Relaxed crystal structures

Ti2Si5 (I4/mmm), relaxed in r2SCAN:
{"group": "I4/mmm", "cell": {"a": 4.657, "c": 10.046}, "sites": [["Ti", "4e", 0, 0, 0.2398], ["Si", "2a", 0, 0, 0], ["Si", "8g", 0, 0.5, 0.1239]]}

Ti2Si5 (Pmmn), relaxed in r2SCAN:
{"group": "Pmmn", "origin": 2, "cell": {"a": 3.594, "b": 3.555, "c": 15.799}, "sites": [["Si", "2b", 0.25, 0.75, -0.0001], ["Ti", "2a", 0.25, 0.25, 0.125], ["Si", "2a", 0.75, 0.75, 0.1624], ["Si", "2b", 0.25, 0.75, 0.2618], ["Ti", "2b", 0.75, 0.25, 0.3042], ["Si", "2a", 0.25, 0.25, 0.4246], ["Si", "2a", 0.75, 0.75, 0.4258]]}

Ti2Si5 (P-4m2), relaxed in r2SCAN:
{"group": "P-4m2", "cell": {"a": 3.569, "c": 8.235}, "sites": [["Si", "1a", 0, 0, 0], ["Si", "1b", 0.5, 0.5, 0], ["Ti", "2g", 0, 0.5, 0.2395], ["Si", "2g", 0.5, 0, 0.3118], ["Si", "1d", 0, 0, 0.5]]}

Ti2Si5 (P-4m2), relaxed in r2SCAN:
{"group": "P-4m2", "cell": {"a": 3.573, "c": 90.421}, "sites": [["Si", "1a", 0, 0, 0], ["Si", "1b", 0.5, 0.5, 0], ["Ti", "2g", 0, 0.5, 0.0219], ["Si", "2g", 0.5, 0, 0.0285], ["Si", "2e", 0, 0, 0.046], ["Ti", "2f", 0.5, 0.5, 0.0524], ["Si", "2g", 0, 0.5, 0.0744], ["Si", "2g", 0.5, 0, 0.0744], ["Ti", "2e", 0, 0, 0.0963], ["Si", "2f", 0.5, 0.5, 0.1029], ["Si", "2g", 0, 0.5, 0.1203], ["Ti", "2g", 0.5, 0, 0.1269], ["Si", "2e", 0, 0, 0.1488], ["Si", "2f", 0.5, 0.5, 0.1488], ["Ti", "2g", 0, 0.5, 0.1707], ["Si", "2g", 0.5, 0, 0.1772], ["Si", "2e", 0, 0, 0.1947], ["Ti", "2f", 0.5, 0.5, 0.2013], ["Si", "2g", 0, 0.5, 0.2232], ["Si", "2g", 0.5, 0, 0.2232], ["Ti", "2e", 0, 0, 0.2451], ["Si", "2f", 0.5, 0.5, 0.2517], ["Si", "2g", 0, 0.5, 0.2691], ["Ti", "2g", 0.5, 0, 0.2756], ["Si", "2e", 0, 0, 0.2975], ["Si", "2f", 0.5, 0.5, 0.2976], ["Ti", "2g", 0, 0.5, 0.3194], ["Si", "2g", 0.5, 0, 0.3261], ["Si", "2e", 0, 0, 0.3437], ["Ti", "2f", 0.5, 0.5, 0.3499], ["Si", "2g", 0, 0.5, 0.3722], ["Si", "2g", 0.5, 0, 0.372], ["Ti", "2e", 0, 0, 0.3936], ["Si", "2f", 0.5, 0.5, 0.4033], ["Si", "2g", 0, 0.5, 0.4202], ["Si", "2e", 0, 0, 0.4364], ["Si", "2g", 0.5, 0, 0.4523], ["Si", "2f", 0.5, 0.5, 0.4683], ["Si", "2g", 0, 0.5, 0.4841], ["Si", "1d", 0, 0, 0.5]]}

Ti2Si5 (Cmcm), relaxed in r2SCAN:
{"group": "Cmcm", "cell": {"a": 3.559, "b": 161.84, "c": 3.591}, "sites": [["Si", "4c", 0, 0.0044, 0.25], ["Si", "4c", 0.5, 0.0133, 0.25], ["Si", "4c", 0.5, 0.0222, 0.75], ["Si", "4c", 0, 0.0318, 0.75], ["Si", "4c", 0, 0.0419, 0.25], ["Si", "4c", 0.5, 0.0432, 0.75], ["Ti", "4c", 0.5, 0.0543, 0.25], ["Si", "4c", 0, 0.0583, 0.75], ["Si", "4c", 0, 0.0681, 0.25], ["Ti", "4c", 0.5, 0.0716, 0.75], ["Si", "4c", 0, 0.0839, 0.75], ["Si", "4c", 0.5, 0.0838, 0.25], ["Ti", "4c", 0, 0.096, 0.25], ["Si", "4c", 0.5, 0.0998, 0.75], ["Si", "4c", 0.5, 0.1095, 0.25], ["Ti", "4c", 0, 0.1131, 0.75], ["Si", "4c", 0, 0.1253, 0.25], ["Si", "4c", 0.5, 0.1254, 0.75], ["Ti", "4c", 0.5, 0.1376, 0.25], ["Si", "4c", 0, 0.1413, 0.75], ["Si", "4c", 0, 0.151, 0.25], ["Ti", "4c", 0.5, 0.1547, 0.75], ["Si", "4c", 0, 0.1669, 0.75], ["Si", "4c", 0.5, 0.1669, 0.25], ["Ti", "4c", 0, 0.1791, 0.25], ["Si", "4c", 0.5, 0.1828, 0.75], ["Si", "4c", 0.5, 0.1925, 0.25], ["Ti", "4c", 0, 0.1962, 0.75], ["Si", "4c", 0, 0.2084, 0.25], ["Si", "4c", 0.5, 0.2085, 0.75], ["Ti", "4c", 0.5, 0.2207, 0.25], ["Si", "4c", 0, 0.2244, 0.75], ["Si", "4c", 0, 0.2341, 0.25], ["Ti", "4c", 0.5, 0.2378, 0.75], ["Si", "4c", 0, 0.25, 0.75]]}

Ti2Si5 (P4/mbm), relaxed in r2SCAN:
{"group": "P4/mbm", "cell": {"a": 8.779, "c": 2.65}, "sites": [["Ti", "4h", 0.1821, 0.6821, 0.5], ["Si", "2d", 0, 0.5, 0], ["Si", "8i", 0.0569, 0.2069, 0]]}

Ti2Si5 (Fddd), relaxed in r2SCAN:
{"group": "Fddd", "origin": 1, "cell": {"a": 8.235, "b": 33.257, "c": 8.569}, "sites": [["Si", "8a", 0, 0, 0], ["Ti", "16f", 0, 0.1434, 0], ["Ti", "16f", 0, 0.2856, 0], ["Ti", "16f", 0, 0.4291, 0], ["Si", "16e", 0.3514, 0, 0], ["Si", "32h", 0.3379, 0.1427, -0.0011], ["Si", "32h", 0.3393, 0.2852, 0.0001], ["Si", "32h", 0.3322, 0.427, -0.0028]]}

Ti2Si5 (Cmcm), relaxed in r2SCAN:
{"group": "Cmcm", "cell": {"a": 3.675, "b": 34.705, "c": 3.505}, "sites": [["Si", "4c", 0, 0.022, 0.25], ["Si", "4c", 0.5, 0.0627, 0.25], ["Ti", "4c", 0.5, 0.1201, 0.75], ["Si", "4c", 0, 0.1268, 0.25], ["Si", "4c", 0, 0.1764, 0.75], ["Ti", "4c", 0.5, 0.1929, 0.25], ["Si", "4c", 0, 0.2499, 0.25]]}

Ti2Si5 (Cmcm), relaxed in r2SCAN:
{"group": "Cmcm", "cell": {"a": 3.641, "b": 33.585, "c": 3.593}, "sites": [["Si", "4c", 0, 0.0216, 0.25], ["Si", "4c", 0.5, 0.0621, 0.25], ["Si", "4c", 0.5, 0.1233, 0.75], ["Ti", "4c", 0, 0.1139, 0.25], ["Si", "4c", 0, 0.1729, 0.75], ["Ti", "4c", 0.5, 0.1913, 0.25], ["Si", "4c", 0, 0.2499, 0.25]]}

Ti2Si5 (P-1), relaxed in r2SCAN:
{"group": "P-1", "cell": {"a": 3.558, "b": 3.578, "c": 81.608, "alpha": 89.17, "beta": 89.53, "gamma": 89.91}, "sites": [["Si", "2i", -0.0015, 0.247, 0.0088], ["Si", "2i", 0.4954, 0.2398, 0.0265], ["Si", "2i", 0.5148, 0.7337, 0.0442], ["Si", "2i", 0.0142, 0.685, 0.0619], ["Si", "2i", 0.3003, 0.3687, 0.0864], ["Si", "2i", 0.778, 0.8814, 0.0873], ["Ti", "2i", 0.8235, 0.377, 0.1114], ["Si", "2i", 0.3228, 0.8756, 0.1188], ["Si", "2i", 0.3181, 0.3691, 0.1382], ["Ti", "2i", 0.8149, 0.867, 0.1458], ["Si", "2i", 0.3115, 0.8582, 0.17], ["Si", "2i", 0.8112, 0.3585, 0.1699], ["Ti", "2i", 0.3069, 0.3504, 0.1943], ["Si", "2i", 0.8055, 0.848, 0.2015], ["Si", "2i", 0.8019, 0.3416, 0.2209], ["Ti", "2i", 0.3004, 0.8391, 0.2282], ["Si", "2i", 0.2958, 0.3311, 0.2524], ["Si", "2i", 0.7958, 0.8311, 0.2525], ["Ti", "2i", 0.7913, 0.3231, 0.2768], ["Si", "2i", 0.2899, 0.8207, 0.2841], ["Si", "2i", 0.2863, 0.3143, 0.3034], ["Ti", "2i", 0.7849, 0.8119, 0.3107], ["Si", "2i", 0.2804, 0.8039, 0.335], ["Si", "2i", 0.7804, 0.3039, 0.3349], ["Ti", "2i", 0.2759, 0.296, 0.3593], ["Si", "2i", 0.7745, 0.7936, 0.3666], ["Si", "2i", 0.771, 0.2872, 0.3859], ["Ti", "2i", 0.2696, 0.7848, 0.3932], ["Si", "2i", 0.2652, 0.2769, 0.4174], ["Si", "2i", 0.7652, 0.7769, 0.4175], ["Ti", "2i", 0.7607, 0.269, 0.4418], ["Si", "2i", 0.2593, 0.7666, 0.4491], ["Si", "2i", 0.2558, 0.2603, 0.4684], ["Ti", "2i", 0.7545, 0.7579, 0.4757], ["Si", "2i", 0.25, 0.75, 0.5]]}

TiSi2 (I41/amd), no spin, relaxed in r2SCAN:
{"group": "I4_1/amd", "origin": 1, "cell": {"a": 3.548, "c": 26.969}, "sites": [["Si", "4a", 0, 0, 0], ["Si", "4b", 0, 0, 0.5], ["Ti", "8e", 0, 0, 0.1764], ["Si", "8e", 0, 0, 0.3456]]}

Ti2Si5 (Pmma), relaxed in r2SCAN:
{"group": "Pmma", "cell": {"a": 3.576, "b": 3.558, "c": 49.648}, "sites": [["Ti", "2e", 0.25, 0, 0.0279], ["Ti", "2e", 0.25, 0, 0.3783], ["Ti", "2e", 0.25, 0, 0.7568], ["Ti", "2f", 0.25, 0.5, 0.1634], ["Ti", "2f", 0.25, 0.5, 0.7014], ["Ti", "2f", 0.25, 0.5, 0.8923], ["Si", "2e", 0.25, 0, 0.1197], ["Si", "2e", 0.25, 0, 0.2034], ["Si", "2e", 0.25, 0, 0.2875], ["Si", "2e", 0.25, 0, 0.4564], ["Si", "2e", 0.25, 0, 0.5731], ["Si", "2e", 0.25, 0, 0.6605], ["Si", "2e", 0.25, 0, 0.8485], ["Si", "2e", 0.25, 0, 0.9322], ["Si", "2f", 0.25, 0.5, 0.0678], ["Si", "2f", 0.25, 0.5, 0.2555], ["Si", "2f", 0.25, 0.5, 0.3391], ["Si", "2f", 0.25, 0.5, 0.4854], ["Si", "2f", 0.25, 0.5, 0.604], ["Si", "2f", 0.25, 0.5, 0.7966], ["Si", "2f", 0.25, 0.5, 0.9841]]}
